Relaxed point defects in Ni5Sr10O19 (Immm)

Each is one defect in a periodic cell, named by the atoms that it adds and removes. Nearby atoms may have rearranged, and its site needn't be the most stable one. Unless it was free, the lattice is the bulk crystal's, which may come from another functional.

One O vacancy (Ni15O56Sr30, net moment 8.4 μB), relaxed in r2SCAN:
101
Lattice="11.243 0 0 -5.6215 -9.53 -6.201 0 -19.06 -24.804" pbc="T T T"
Sr -3.748 -26.617 -29.177
Sr 0.006 -26.624 -29.176
Sr 3.742 -26.624 -29.176
O -0.004 -22.86 -26.74
O 3.752 -22.86 -26.74
O 7.495 -22.851 -26.743
Sr -1.871 -24.754 -26.558
Sr 5.618 -24.754 -26.558
Sr 1.874 -24.76 -26.536
Ni -0.006 -22.869 -24.804
Ni 3.754 -22.869 -24.804
Ni -3.748 -22.839 -24.804
O 1.874 -22.788 -24.804
O -1.876 -22.733 -24.804
O 5.623 -22.733 -24.804
O 0.012 -20.841 -24.804
O 3.736 -20.841 -24.804
O 7.495 -20.835 -24.804
Sr -1.879 -21.026 -22.975
Sr 1.874 -21.033 -22.976
Sr 5.627 -21.026 -22.975
O -0.002 -19.06 -22.922
O 3.75 -19.06 -22.922
O 7.495 -19.06 -22.916
O 1.874 -17.203 -20.496
O 5.606 -17.145 -20.527
O 9.384 -17.145 -20.527
Sr -3.748 -19.06 -20.353
Sr -0.081 -19.06 -20.426
Sr 3.828 -19.06 -20.426
O 0.054 -17.35 -18.603
O 3.693 -17.35 -18.603
Ni -1.856 -17.162 -18.603
Ni 5.604 -17.162 -18.603
Ni 1.874 -17.041 -18.603
O 7.495 -17.048 -18.603
O 1.874 -15.177 -18.603
O 5.543 -15.199 -18.603
O 9.447 -15.199 -18.603
Sr 7.495 -15.23 -16.871
Sr -0.003 -15.224 -16.849
Sr 3.751 -15.224 -16.849
O 1.874 -17.203 -16.71
O -1.859 -17.145 -16.679
O 5.606 -17.145 -16.679
O 1.874 -13.321 -16.664
O 5.617 -13.33 -16.667
O 9.374 -13.33 -16.667
O -3.748 -15.269 -14.341
O -0.004 -15.26 -14.338
O 3.752 -15.26 -14.338
O -0.015 -11.445 -14.326
O 3.763 -11.445 -14.326
O 7.495 -11.387 -14.295
Sr -1.871 -13.366 -14.156
Sr 5.618 -13.366 -14.156
Sr 1.874 -13.36 -14.134
O -3.748 -13.413 -12.402
O -0.078 -13.391 -12.402
O 3.826 -13.391 -12.402
O 1.874 -11.542 -12.402
Ni 7.495 -11.549 -12.402
Ni -0.017 -11.428 -12.402
Ni 3.765 -11.428 -12.402
O -1.928 -11.24 -12.402
O 5.676 -11.24 -12.402
O 0.097 -9.53 -12.402
O 3.651 -9.53 -12.402
Sr 1.874 -9.53 -10.652
Sr 5.541 -9.53 -10.579
Sr 9.45 -9.53 -10.579
O -3.748 -11.387 -10.509
O -0.015 -11.445 -10.478
O 3.763 -11.445 -10.478
O -1.871 -9.53 -8.083
O 1.874 -9.53 -8.089
O 5.619 -9.53 -8.083
Sr 0.006 -7.564 -8.03
Sr 3.742 -7.564 -8.03
Sr 7.495 -7.557 -8.029
O 1.874 -7.755 -6.201
O -1.885 -7.749 -6.201
O 5.633 -7.749 -6.201
O 0.002 -5.857 -6.201
O 3.746 -5.857 -6.201
Ni 1.874 -5.751 -6.201
O 7.495 -5.802 -6.201
Ni 5.615 -5.721 -6.201
Ni 9.376 -5.721 -6.201
Sr 7.495 -3.83 -4.469
Sr -0.003 -3.836 -4.447
Sr 3.751 -3.836 -4.447
O -1.87 -5.73 -4.265
O 1.874 -5.739 -4.262
O 5.617 -5.73 -4.265
Sr 1.874 -1.973 -1.828
Sr 5.627 -1.966 -1.829
Sr 9.364 -1.966 -1.829
Ni 0.003 0 0
Ni 3.744 0 0
Ni 7.495 0 0
